Relaxed point defects in SrB2Se4 (P21/c)

Each is one defect in a periodic cell, named by the atoms that it adds and removes. Nearby atoms may have rearranged, and its site needn't be the most stable one. Unless it was free, the lattice is the bulk crystal's, which may come from another functional.

One interstitial Sr atom (B24Se48Sr13, charge +1, atomic moments summing to 0.4 μB), relaxed in r2SCAN:
85
Lattice="-9.0255 0 6.1272 2.3714 0 12.2335 0 15.0371 0" pbc="T T T"
Sr -1.746 9.119 1.216
Se -1.673 3.958 2.878
Se -0.473 11.436 3.169
B -4.883 8.812 3.459
Se -3.207 7.613 3.8
Se -3.994 1.592 3.859
B -3.4 3.656 3.989
Sr -2.88 13.227 4.26
Sr -1.232 1.803 4.804
Sr -0.544 6.176 4.78
B -6.764 10.896 5.036
Se 0.399 14.523 5.005
Se -6.779 0.042 5.083
Se 0.72 8.914 5.107
Se -6.065 8.969 5.12
B 0.112 10.865 5.098
B -5.075 1.233 5.553
Se -5.218 12.002 5.782
Se -2.77 4.166 5.919
Se -8.468 11.05 6.191
Se -1.605 11.081 6.215
Se -5.878 2.938 6.301
B -5.903 13.762 6.475
Se 0.89 2.597 6.63
B 1.094 13.521 6.673
Se -4.086 14.931 6.803
Se -5.201 6.058 7.03
B -4.462 4.15 7.115
Sr -3.922 9.088 7.388
Sr -8.27 1.535 7.451
B -7.83 11.619 8.089
B -1.008 11.611 8.141
Se -7.161 13.578 8.073
Se -1.264 7.372 8.241
Se -8.054 7.468 8.228
Se -0.235 13.531 8.216
Sr -1.695 1.447 8.547
B 0.411 6.16 8.634
B -6.41 6.241 8.676
Se -6.311 10.473 8.848
Se 0.466 10.407 8.89
Se -3.895 3.64 9.044
Se -2.746 11.485 9.235
Se -7.17 4.523 9.434
Se -0.307 4.453 9.456
B -0.332 8.708 9.603
B -7.094 8.76 9.588
Se -6.295 1.455 10.029
Se 1.349 7.495 9.964
Se -5.437 7.555 10.009
B -5.624 3.398 10.165
B 1.304 3.438 10.22
Se 0.825 1.432 10.318
Sr -5.122 13.382 10.396
Sr 1.864 13.423 10.516
Sr -2.789 5.999 10.836
Se -1.561 8.963 11.221
B -2.165 10.934 11.154
Se -2.244 0.094 11.384
B -7.289 1.002 11.766
B -0.517 1.241 11.859
Se -0.614 12.052 11.918
Se -4.992 3.851 12.093
Se 1.885 4.086 12.107
Se -7.279 11.759 12.085
Se -3.88 11.105 12.277
Se -1.332 2.956 12.526
B -1.355 13.74 12.724
Se -0.63 6.141 13.005
B 0.123 4.247 13.144
Se -7.431 5.904 13.11
Se -6.262 14.763 13.086
Se 0.346 14.899 13.216
B -6.673 4.006 13.273
Sr -6.19 9.017 13.506
Sr -3.815 1.551 13.963
B -3.305 11.637 14.199
Se -3.48 7.55 14.311
Se -2.646 13.588 14.295
B -1.814 6.345 14.674
Se -1.754 10.518 14.934
Se -6.018 3.634 15.204
Se -5.009 11.406 15.343
Se -2.595 4.662 15.459
Sr -4.945 6.087 16.99

One interstitial B atom (B25Se48Sr12, charge +3), loosely relaxed in r2SCAN:
85
Lattice="-9.0255 0 6.1272 2.3714 0 12.2335 0 15.0371 0" pbc="T T T"
Se -4.149 10.566 2.844
Se -1.636 3.614 2.989
Se -0.666 11.375 3.175
Se -4.884 4.538 3.322
Se -3.084 7.549 3.817
Se -4.066 1.458 4.017
B -3.364 3.389 4.084
Sr -2.831 13.601 4.441
B -6.697 10.913 5.106
B -0.026 10.891 5.097
Se -0.136 0.123 5.184
Sr -0.435 5.762 5.174
Se -6.969 0.056 5.254
Se 0.646 8.92 5.253
Se -6.133 8.932 5.49
B -5.298 1.277 5.651
Se -5.254 12.059 5.93
Se -2.795 3.876 6.024
Se -1.739 11.114 6.205
Se -6.053 2.995 6.406
Se -8.42 10.814 6.391
Se 0.808 3.017 6.458
B 0.788 13.792 6.494
B -6.055 13.796 6.609
Se -5.075 6.095 7.014
Se -4.391 14.995 7.041
B -4.499 4.1 7.144
B -7.19 9.265 7.157
Sr -3.695 9.027 7.49
Sr -8.487 1.539 7.897
Sr -1.632 1.549 7.894
B -1.145 11.661 8.126
Se -0.448 13.593 8.132
Se -7.991 7.647 8.156
Se -7.302 13.595 8.249
Se -1.174 7.37 8.288
B -7.996 11.711 8.257
B -6.266 6.35 8.631
B 0.559 6.27 8.784
Se -6.459 10.388 8.811
Se 0.375 10.517 8.883
Se -3.905 3.616 9.065
Se -2.865 11.556 9.277
Se -7.147 4.712 9.417
Se -0.222 4.563 9.495
B -0.349 8.794 9.63
B -7.134 8.732 9.841
Se -5.398 7.639 10.024
Se 0.526 1.451 10.108
Se -6.331 1.581 10.081
Se 1.388 7.692 10.131
B 1.266 3.363 10.222
B -5.624 3.508 10.197
Sr 1.675 13.575 10.354
Sr -5.039 13.707 10.458
Sr -2.667 5.845 10.931
Se -1.713 8.966 11.157
B -2.246 10.961 11.18
Se -2.309 0.009 11.376
B -7.498 1.325 11.738
B -0.644 1.221 11.773
Se -7.496 12.047 11.882
Se -0.66 12.021 11.943
Se -4.965 3.918 12.125
Se 1.864 3.861 12.147
Se -3.948 11.165 12.349
Se -1.395 2.923 12.545
B -1.389 13.737 12.746
Se -6.561 14.986 13.045
Se -0.52 6.004 13.116
Se 0.301 14.914 13.102
B -6.626 4.089 13.328
B 0.149 4.062 13.266
Se -7.153 6.085 13.349
Sr 0.442 9.053 13.321
Sr -6.215 9.157 13.611
Sr -3.797 1.51 13.97
Se -3.349 7.497 14.319
B -3.344 11.657 14.266
Se -2.607 13.563 14.399
B -1.716 6.18 14.757
Se -6.034 3.471 15.221
B -2.085 8.686 15.223
Se -5.02 11.427 15.481
Sr -4.91 5.8 17.025

One interstitial B atom (B25Se48Sr12, charge +2, atomic moments summing to 0.5 μB), relaxed in r2SCAN:
85
Lattice="-9.0255 0 6.1272 2.3714 0 12.2335 0 15.0371 0" pbc="T T T"
Se -1.599 3.582 3.007
Se -0.688 11.493 3.132
Se -4.836 4.562 3.378
Se -3.085 7.613 3.877
Se -4.057 1.459 4.017
B -3.326 3.381 4.114
Sr -2.87 13.588 4.406
B -0.05 10.925 5.034
Sr -0.433 5.764 5.116
B -6.937 11.028 5.117
Se -0.111 0.113 5.206
Se 0.577 8.931 5.167
Se -6.937 0.044 5.308
Se -6.55 8.971 5.425
B -5.255 1.248 5.677
Se -5.309 12.022 5.858
Se -2.732 3.846 6.054
Se -1.761 11.115 6.165
Se -8.654 11.503 6.155
Se -5.991 2.96 6.465
Se 0.849 2.989 6.471
B 0.776 13.758 6.518
B -5.995 13.77 6.649
Se -4.312 14.955 7.022
Se -5.035 6.04 7.086
B -4.428 4.065 7.192
B -7.311 8.969 7.232
Sr -3.894 9.052 7.27
Sr -1.596 1.515 7.921
Sr -8.4 1.488 7.951
B -1.176 11.622 8.1
B -8.061 11.811 8.11
Se -0.485 13.562 8.135
Se -7.974 7.364 8.199
Se -1.239 7.375 8.291
Se -7.124 13.589 8.363
Se -6.647 10.303 8.604
B -6.199 6.254 8.734
B 0.517 6.279 8.749
Se 0.351 10.49 8.848
Se -3.82 3.579 9.121
Se -2.905 11.449 9.235
Se -7.037 4.612 9.523
Se -0.223 4.569 9.507
B -0.36 8.771 9.617
B -7.177 8.682 9.782
Se -5.395 7.68 10.041
Se 0.547 1.487 10.135
Se 1.386 7.671 10.071
Se -6.225 1.503 10.17
B 1.283 3.401 10.246
B -5.526 3.431 10.273
Sr 1.696 13.645 10.295
Sr -4.974 13.628 10.563
Sr -2.624 5.898 10.968
Se -1.621 8.966 11.223
B -2.261 10.928 11.155
Se -2.322 0.095 11.37
B -7.453 1.281 11.79
B -0.63 1.263 11.796
Se -7.508 12.026 11.879
Se -0.71 12.065 11.869
Se -4.907 3.926 12.191
Se 1.893 3.865 12.18
Se -3.954 11.103 12.331
Se -1.369 2.971 12.571
B -1.415 13.766 12.703
Se -6.562 14.93 13.123
Se 0.285 14.928 13.106
Se -0.448 6.052 13.183
B -6.612 4.101 13.336
B 0.182 4.094 13.301
Se -7.204 6.081 13.298
Sr 0.689 9.22 13.253
Sr -6.264 9.14 13.557
Sr -3.789 1.525 13.998
B -3.361 11.646 14.235
Se -3.336 7.481 14.348
Se -2.64 13.568 14.345
B -1.675 6.21 14.806
Se -1.783 10.583 15.051
Se -6.022 3.522 15.242
B -2.08 8.708 15.218
Se -5.067 11.454 15.382
Sr -4.886 5.822 17.08

Se in place of one Sr atom (B24Se49Sr11, charge +2), relaxed in r2SCAN:
84
Lattice="-9.0255 0 6.1272 2.3714 0 12.2335 0 15.0371 0" pbc="T T T"
Sr -1.793 9.103 1.238
Se -1.566 3.545 3.041
Se -0.579 11.335 3.164
Se -4.83 4.547 3.37
B -4.87 8.817 3.551
Se -4.08 1.442 4.039
Se -3.165 7.65 3.959
B -3.319 3.389 4.116
Sr -2.83 13.441 4.2
Sr -0.581 6.02 4.935
B 0.013 10.911 5.102
B -6.806 10.962 5.097
Se -6.083 9.027 5.185
Se 0.691 8.958 5.225
Se -0.231 0.06 5.263
Se -7.007 0.182 5.527
B -5.203 1.17 5.729
Se -5.307 12.183 5.8
Se -2.74 3.855 6.068
Se -1.699 11.165 6.219
Se -5.891 3.042 6.263
Se -8.491 11.052 6.267
Se 0.747 3.011 6.37
B 0.795 13.801 6.55
B -6.068 13.795 6.759
Se -5.152 6.091 6.978
Se -4.311 14.969 7.102
B -4.42 4.193 7.196
Sr -3.882 9.113 7.389
Se -7.707 2.385 7.777
Sr -1.525 1.459 8.008
B -1.079 11.645 8.149
B -7.869 11.546 8.193
Se -1.246 7.328 8.322
Se -8.099 7.43 8.325
Se -7.334 13.518 8.309
Se -0.311 13.566 8.27
B -6.393 6.291 8.573
B 0.499 6.223 8.74
Se -6.331 10.392 8.937
Se 0.402 10.445 8.886
Se -3.847 3.605 9.075
Se -2.809 11.463 9.261
Se -7.093 4.538 9.426
Se -0.2 4.513 9.571
B -0.359 8.741 9.636
B -7.145 8.705 9.706
Se -6.36 1.475 9.982
Se -5.511 7.406 10.078
Se 1.372 7.606 10.063
Se 0.698 1.416 10.222
B 1.349 3.349 10.25
B -5.559 3.378 10.177
Sr -5.075 13.369 10.422
Sr 1.71 13.414 10.649
Sr -2.639 5.917 11.027
Se -1.605 8.946 11.247
B -2.253 10.908 11.194
Se -2.332 0.113 11.316
B -7.634 1.291 11.665
B -0.593 1.208 11.823
Se -7.478 12.073 11.939
Se -0.738 12.042 11.959
Se -5 3.852 12.091
Se 1.948 4.019 12.179
Se -3.97 11.069 12.328
Se -1.305 2.95 12.57
B -1.461 13.783 12.699
Se -6.528 0.026 12.9
Se -7.302 6.031 13.226
Se 0.23 14.885 13.176
B -6.695 4.065 13.268
Se -0.46 6.028 13.251
B 0.213 4.071 13.364
Sr -6.189 9.115 13.587
Sr -3.773 1.518 13.909
B -3.375 11.622 14.251
Se -2.745 13.577 14.304
Se -3.38 7.458 14.412
B -1.696 6.282 14.879
Se -1.798 10.536 15.003
Se -6.011 3.55 15.183
Se -5.073 11.445 15.412
Sr -4.937 6.128 16.888

Se in place of one Sr atom (B24Se49Sr11, charge -2), relaxed in r2SCAN:
84
Lattice="-9.0255 0 6.1272 2.3714 0 12.2335 0 15.0371 0" pbc="T T T"
Sr -1.747 9.126 1.252
Se -1.715 3.814 2.937
Se -0.499 1.879 3.016
Se -0.535 11.491 3.153
Se -4.916 4.632 3.362
B -4.908 8.76 3.504
Se -3.168 7.616 3.868
Se -4.059 1.576 3.981
B -3.404 3.495 4.107
Sr -2.626 13.821 4.156
Sr -0.392 5.95 4.913
Sr -7.307 5.876 4.971
Se -6.803 0.048 5.097
Se 0.668 8.996 5.148
B -6.756 10.919 5.069
B 0.056 10.977 5.094
Se -6.116 8.954 5.152
Se 0.003 14.983 5.419
B -5.259 1.321 5.644
Se -5.191 12.052 5.766
Se -2.733 3.93 6.026
Se -8.472 11.086 6.214
Se -1.664 11.247 6.193
Se 0.886 2.924 6.446
Se -6.031 2.971 6.499
B -5.955 13.776 6.512
B 0.926 13.719 6.742
Se -4.262 14.974 6.927
Se -5.065 6.075 7.133
B -4.459 4.087 7.158
Sr -3.936 9.143 7.358
Sr -1.553 1.491 7.867
B -7.843 11.665 8.121
Se -7.24 13.617 8.114
B -1.058 11.62 8.159
Se -8.023 7.425 8.344
Se -1.249 7.374 8.267
Se -0.292 13.515 8.38
B 0.483 6.234 8.694
B -6.292 6.268 8.773
Se 0.428 10.402 8.868
Se -6.342 10.497 8.882
Se -3.828 3.55 9.087
Se -2.809 11.429 9.238
Se -0.279 4.524 9.432
Se -7.056 4.574 9.513
B -0.336 8.711 9.626
B -7.103 8.794 9.657
Se 0.575 1.453 10.132
Se 1.38 7.574 10.05
Se -5.368 7.672 10.075
Se -6.193 1.432 10.152
B -5.548 3.362 10.234
B 1.255 3.408 10.228
Sr -5.102 13.528 10.394
Sr 1.856 13.593 10.639
Sr -2.729 5.905 10.884
B -2.224 10.876 11.159
Se -2.373 0.047 11.302
Se -1.576 8.917 11.25
B -7.358 1.21 11.797
B -0.655 1.195 11.758
Se -0.683 12.003 11.868
Se -7.387 12.012 12.021
Se 1.838 3.9 12.13
Se -4.908 3.895 12.173
Se -3.932 11.116 12.29
Se -1.405 2.917 12.526
B -1.434 13.717 12.615
Se -0.575 6.075 13.124
Se 0.21 14.851 13.075
B 0.105 4.123 13.16
Se -7.266 6.037 13.23
Se -6.413 14.92 13.183
B -6.616 4.068 13.314
Sr -6.171 9.097 13.496
Sr -3.833 1.463 13.998
B -3.32 11.611 14.23
Se -2.603 13.53 14.293
Se -3.497 7.445 14.41
B -1.776 6.302 14.781
Se -1.79 10.457 14.961
Se -6.028 3.574 15.249
Se -5.027 11.43 15.381

Se in place of one Sr atom (B24Se49Sr11, charge -4), loosely relaxed in r2SCAN:
84
Lattice="-9.0255 0 6.1272 2.3714 0 12.2335 0 15.0371 0" pbc="T T T"
Sr -1.725 9.148 1.4
Se -1.945 3.493 2.69
Se -0.471 11.581 3.197
B -4.945 8.787 3.487
Se -4.453 1.639 3.823
B -3.6 3.489 3.927
Se -3.264 7.608 3.859
Sr -2.475 14.119 4.27
Se -1.219 1.588 4.948
Sr -0.455 4.758 4.943
Se 0.499 8.894 5.077
Se -6.15 8.987 5.145
B 0.1 10.902 5.109
B -6.748 10.958 5.056
Se 0.92 14.543 5.053
Se -6.884 14.983 5.106
B -5.429 1.337 5.574
Se -5.146 12.038 5.737
Se -3.084 3.945 5.935
Se -8.469 11.165 6.196
Se -1.627 11.245 6.188
Se -6.239 2.944 6.534
B -5.91 13.764 6.482
Se 1.133 2.738 6.584
B 1.287 13.511 6.713
Se -4.299 0.012 6.823
B -4.694 4.149 7.109
Se -5.211 6.133 7.146
Sr -3.935 9.214 7.293
Sr -1.661 1.639 7.799
B -7.809 11.679 8.115
B -0.996 11.668 8.126
Se -7.078 13.578 8.133
Se -0.214 13.572 8.16
Se -1.267 7.517 8.26
Se -8.156 7.314 8.356
B 0.414 6.275 8.593
B -6.402 6.247 8.796
Se -6.392 10.385 8.839
Se 0.478 10.458 8.894
Se -3.813 3.711 9.007
Se -0.333 4.569 9.343
Se -2.723 11.507 9.258
Se -6.976 4.456 9.514
B -7.229 8.718 9.634
B -0.308 8.77 9.646
Se 0.583 1.519 10.043
Se 1.38 7.559 9.96
Se -5.478 7.625 10.116
B 1.227 3.491 10.17
B -5.366 3.49 10.33
Se -5.711 1.488 10.442
Sr -5.168 13.436 10.53
Sr 1.835 13.652 10.525
Sr -2.723 6.092 10.757
B -2.113 10.977 11.185
Se -2.248 14.996 11.234
Se -1.493 9.013 11.3
B -0.646 1.264 11.664
Se -0.549 12.057 11.938
B -6.991 1.05 11.952
Se 1.708 4.015 12.087
Se -7.234 11.672 12.136
Se -4.807 4.213 12.216
Se -1.513 3.003 12.257
Se -3.825 11.161 12.312
B -1.299 13.788 12.679
Se -0.7 6.168 13.049
Se 0.29 0.008 13.08
B -0.064 4.212 13.097
Se -7.428 6.007 13.085
B -6.525 4.137 13.357
Sr -6.239 9.008 13.43
Se -6.145 14.695 13.468
Sr -3.852 1.569 13.605
B -3.241 11.684 14.248
Se -2.478 13.591 14.348
Se -3.588 7.555 14.358
B -1.888 6.369 14.712
Se -1.771 10.478 14.996
Se -5.999 3.718 15.3
Se -4.987 11.46 15.349
Se -2.702 4.704 15.457
Sr -5.011 5.962 17.216

Se in place of one Sr atom (B24Se49Sr11, charge +1, atomic moments summing to 0.7 μB), relaxed in r2SCAN:
84
Lattice="-9.0255 0 6.1272 2.3714 0 12.2335 0 15.0371 0" pbc="T T T"
Sr -1.763 9.09 1.268
Se -1.563 3.587 3.071
Se -0.586 11.394 3.157
Se -4.836 4.553 3.394
B -4.89 8.774 3.523
Se -3.172 7.634 3.946
Se -4.044 1.475 4.042
B -3.315 3.408 4.143
Sr -2.861 13.453 4.231
Sr -0.588 6.036 4.982
Se -6.121 8.947 5.149
B -6.797 10.894 5.082
B 0.03 10.947 5.093
Se 0.715 8.998 5.219
Se -6.842 15.016 5.151
Se -0.243 0.063 5.262
B -5.231 1.114 5.668
Se -5.253 12.015 5.838
Se -2.772 3.846 6.109
Se -8.498 11.02 6.237
Se -1.676 11.18 6.218
Se -5.976 2.939 6.331
Se 0.726 3.01 6.398
B -6.036 13.715 6.599
B 0.803 13.824 6.553
Se -5.178 6.044 7.042
Se -4.321 14.909 7.04
B -4.471 4.139 7.23
Sr -3.937 9.156 7.373
Se -7.796 2.367 7.827
Sr -1.562 1.439 7.999
B -7.895 11.608 8.149
B -1.051 11.648 8.149
Se -7.36 13.58 8.141
Se -1.247 7.341 8.32
Se -0.279 13.571 8.288
Se -8.03 7.49 8.363
B 0.491 6.227 8.744
B -6.318 6.361 8.703
Se 0.43 10.443 8.88
Se -6.345 10.5 8.91
Se -3.875 3.593 9.112
Se -2.785 11.464 9.257
Se -0.229 4.522 9.566
B -0.339 8.744 9.631
Se -7.049 4.73 9.652
B -7.096 8.806 9.709
Se -6.423 1.549 9.945
Se -5.357 7.634 10.047
Se 1.384 7.602 10.062
Se 0.642 1.427 10.217
B -5.582 3.43 10.232
B 1.309 3.355 10.27
Sr -5.13 13.394 10.32
Sr 1.757 13.47 10.697
Sr -2.66 5.925 11.046
B -2.232 10.907 11.186
Se -2.36 0.108 11.335
Se -1.567 8.95 11.255
B -7.651 1.31 11.647
B -0.626 1.213 11.833
Se -0.716 12.044 11.943
Se -7.466 12.105 11.931
Se -4.983 3.796 12.164
Se 1.929 3.971 12.194
Se -3.962 11.09 12.297
Se -1.334 2.945 12.609
B -1.453 13.771 12.689
Se -6.524 0.045 12.865
Se -7.294 6.024 13.238
Se -0.461 6.022 13.245
Se 0.218 14.893 13.177
B -6.699 4.049 13.296
B 0.207 4.065 13.377
Sr -6.159 9.096 13.569
Sr -3.798 1.451 13.996
B -3.365 11.602 14.234
Se -2.715 13.547 14.296
Se -3.406 7.41 14.398
B -1.703 6.263 14.865
Se -1.805 10.484 14.972
Se -6.041 3.533 15.213
Se -5.057 11.434 15.406
Sr -4.95 6.052 16.941

Se in place of one Sr atom (B24Se49Sr11, charge -1, atomic moments summing to 0.6 μB), loosely relaxed in r2SCAN:
84
Lattice="-9.0255 0 6.1272 2.3714 0 12.2335 0 15.0371 0" pbc="T T T"
Sr -1.734 9.111 1.26
Se -0.136 1.982 2.818
Se -1.646 3.782 2.902
Se -0.542 11.464 3.17
Se -4.833 4.558 3.352
B -4.893 8.746 3.522
Se -3.156 7.598 3.885
Se -3.954 1.495 4.033
B -3.312 3.42 4.126
Sr -2.8 13.541 4.315
Sr -0.427 6.028 4.922
Se -6.78 0.034 5.093
B -6.76 10.892 5.078
B 0.071 10.958 5.103
Se -6.106 8.936 5.161
Se 0.724 8.996 5.187
Se -0.095 14.966 5.396
B -5.224 1.286 5.661
Se -5.215 12.023 5.821
Se -2.707 3.923 6.043
Se -8.477 11.053 6.217
Se -1.635 11.195 6.235
Se 0.797 2.932 6.432
Se -6.019 2.955 6.451
B -5.984 13.76 6.531
B 0.901 13.741 6.719
Se -4.296 14.941 7.001
B -4.466 4.079 7.137
Se -5.066 6.068 7.09
Sr -3.939 9.136 7.394
Sr -1.588 1.464 7.913
B -7.864 11.659 8.122
Se -7.313 13.628 8.095
B -1.025 11.634 8.187
Se -1.241 7.4 8.281
Se -7.995 7.497 8.331
Se -0.262 13.535 8.396
B 0.479 6.236 8.681
B -6.28 6.324 8.728
Se 0.457 10.423 8.898
Se -6.338 10.532 8.893
Se -3.889 3.53 9.077
Se -2.772 11.456 9.271
Se -0.296 4.527 9.415
Se -7.086 4.66 9.491
B -0.313 8.727 9.643
B -7.069 8.819 9.678
Se -6.477 1.493 10.003
Se 1.39 7.556 10.042
Se 0.562 1.454 10.118
Se -5.335 7.678 10.05
B -5.644 3.383 10.168
B 1.238 3.407 10.194
Sr -5.14 13.51 10.333
Sr 1.841 13.596 10.709
Sr -2.711 5.876 10.913
B -2.19 10.911 11.193
Se -2.383 0.069 11.338
Se -1.55 8.945 11.27
B -0.668 1.236 11.748
B -7.494 1.218 11.762
Se -0.661 12.055 11.933
Se -7.398 12.04 12.009
Se -4.987 3.796 12.118
Se 1.849 3.922 12.08
Se -3.915 11.132 12.306
Se -1.416 2.968 12.495
B -1.428 13.77 12.683
B 0.128 4.131 13.121
Se -0.536 6.079 13.129
Se 0.224 14.95 13.105
Se -6.439 14.988 13.069
Se -7.276 6.037 13.202
B -6.673 4.054 13.273
Sr -6.148 9.09 13.54
Sr -3.789 1.476 14.064
B -3.321 11.62 14.248
Se -2.62 13.548 14.331
Se -3.461 7.402 14.431
B -1.731 6.266 14.793
Se -1.793 10.454 14.969
Se -6.058 3.556 15.195
Se -5.025 11.44 15.403
Sr -4.893 5.866 17.133

Se in place of one Sr atom (B24Se49Sr11, charge -3, atomic moments summing to 0.6 μB), relaxed in r2SCAN:
84
Lattice="-9.0255 0 6.1272 2.3714 0 12.2335 0 15.0371 0" pbc="T T T"
Sr -1.743 9.148 1.298
Se -1.683 3.547 2.894
Se -0.54 11.496 3.179
B -4.924 8.813 3.466
Se -4.309 1.626 3.893
Se -3.194 7.684 3.874
B -3.412 3.485 4.009
Sr -2.949 13.582 4.318
Sr -0.516 5.826 4.692
B -6.813 10.916 5.026
Se 0.844 14.705 4.995
Se -6.887 0.023 5.078
Se 0.614 8.901 5.093
Se -6.155 8.964 5.102
B 0.064 10.891 5.085
Se -1.486 0.878 5.157
B -5.353 1.321 5.609
Se -5.277 12.024 5.785
Se -2.798 3.99 5.95
Se -8.536 11.094 6.158
Se -1.659 11.142 6.186
Se 0.999 2.795 6.438
Se -6.065 2.988 6.528
B -6.044 13.784 6.492
B 1.165 13.603 6.668
Se -4.388 14.961 6.907
B -4.486 4.145 7.106
Se -5.124 6.113 7.082
Sr -3.97 9.146 7.331
Sr -1.637 1.614 7.958
B -7.892 11.649 8.082
B -1.034 11.655 8.106
Se -7.281 13.583 8.084
Se -0.276 13.574 8.14
Se -8.062 7.385 8.287
Se -1.279 7.455 8.281
B 0.423 6.26 8.647
B -6.326 6.252 8.739
Se -6.397 10.449 8.822
Se 0.45 10.455 8.864
Se -3.765 3.757 9.06
Se -2.767 11.485 9.226
Se -0.292 4.559 9.439
Se -7.017 4.539 9.525
B -7.141 8.747 9.611
B -0.317 8.762 9.621
Se 1.389 7.582 9.98
Se -5.398 7.652 10.043
Se 0.626 1.513 10.107
B 1.277 3.472 10.221
B -5.397 3.532 10.301
Se -5.739 1.533 10.401
Sr -5.191 13.484 10.39
Sr 1.816 13.647 10.515
Sr -2.65 6.041 10.916
Se -2.273 0.056 11.235
B -2.171 10.954 11.154
Se -1.517 8.997 11.268
B -0.604 1.258 11.728
B -7.023 1.143 11.912
Se -0.626 12.068 11.891
Se 1.858 3.942 12.134
Se -7.304 11.776 12.07
Se -4.859 4.188 12.211
Se -3.904 11.125 12.254
Se -1.382 2.994 12.449
B -1.361 13.8 12.63
Se -7.439 6.018 13.119
Se -0.511 6.115 13.145
Se 0.272 14.972 13.092
B 0.144 4.136 13.243
B -6.63 4.118 13.291
Se -6.227 14.757 13.408
Sr -6.212 9.044 13.462
Sr -3.843 1.588 13.722
B -3.329 11.67 14.184
Se -2.638 13.6 14.233
Se -3.477 7.51 14.341
B -1.761 6.35 14.752
Se -1.804 10.526 14.948
Se -6.022 3.671 15.222
Se -5.046 11.451 15.327
Se -2.537 4.68 15.523
Sr -4.932 5.883 17.155

Se in place of one B atom (B23Se49Sr12, charge +3), loosely relaxed in r2SCAN:
84
Lattice="-9.0255 0 6.1272 2.3714 0 12.2335 0 15.0371 0" pbc="T T T"
Se -1.601 3.51 2.953
Se -0.699 11.42 2.968
Se -4.829 4.52 3.362
B -4.847 8.75 3.505
Se -3.145 7.596 3.923
Se -3.989 1.422 4.041
B -3.311 3.362 4.104
Sr -3.024 13.516 4.233
Sr -0.559 5.823 4.799
Se -6.089 8.899 5.136
B -6.745 10.835 5.086
Se 0.283 11.064 5.116
Se -6.896 15.023 5.225
Se -0.24 0.105 5.296
Se 0.854 8.752 5.321
B -5.233 1.201 5.652
Se -5.236 11.975 5.873
Se -2.745 3.885 6.035
Se -8.485 10.976 6.211
Se -1.834 11.237 6.256
Se -5.989 2.905 6.394
Se 0.738 3.031 6.373
B -5.997 13.714 6.589
B 0.596 14.139 6.841
Se -5.16 6.002 7.038
Se -4.296 14.88 7.005
B -4.475 4.064 7.14
Sr -4.024 8.933 7.454
Sr -8.422 1.538 7.756
Sr -1.66 1.65 7.999
B -7.916 11.586 8.084
Se -1.243 7.449 8.243
B -1.126 11.689 8.166
Se -7.273 13.525 8.202
Se -8.031 7.45 8.342
Se -0.576 13.67 8.393
B -6.354 6.21 8.685
B 0.445 6.275 8.66
Se 0.444 10.535 8.777
Se -3.891 3.58 9.079
Se -6.45 10.536 9.087
Se -2.843 11.36 9.233
Se -7.131 4.516 9.445
Se -0.288 4.557 9.438
B -0.309 8.795 9.554
B -7.06 8.674 9.683
Se -5.38 7.525 10.03
Se 1.368 7.611 10.014
Se -6.312 1.421 10.099
Sr -4.82 13.589 10.119
Se 0.597 1.449 10.159
B -5.605 3.378 10.187
B 1.238 3.414 10.196
Sr 1.737 13.389 10.53
Sr -2.67 5.908 10.97
Se -1.521 8.967 11.208
B -2.243 10.881 11.191
Se -2.397 0.148 11.38
B -7.596 1.347 11.641
B -0.65 1.256 11.769
Se -0.749 12.076 11.915
Se -4.991 3.884 12.102
Se 1.883 3.935 12.105
Se -3.978 11.049 12.297
Se -1.359 2.988 12.505
Se -6.661 13.173 12.692
B -1.504 13.785 12.683
Se -7.338 6.081 13.15
Se 0.22 14.917 13.12
B -6.687 4.107 13.222
Se -0.482 6.015 13.194
B 0.187 4.079 13.266
Se -6.795 0.418 13.394
Sr 0.614 8.908 13.416
Sr -5.952 8.908 13.733
Sr -3.698 1.69 14.033
B -3.348 11.583 14.228
Se -2.791 13.564 14.262
Se -3.367 7.385 14.384
B -1.687 6.221 14.83
Se -1.768 10.471 14.941
Se -6.099 3.591 15.143
Se -5.014 11.396 15.44
Sr -4.901 5.899 17.01
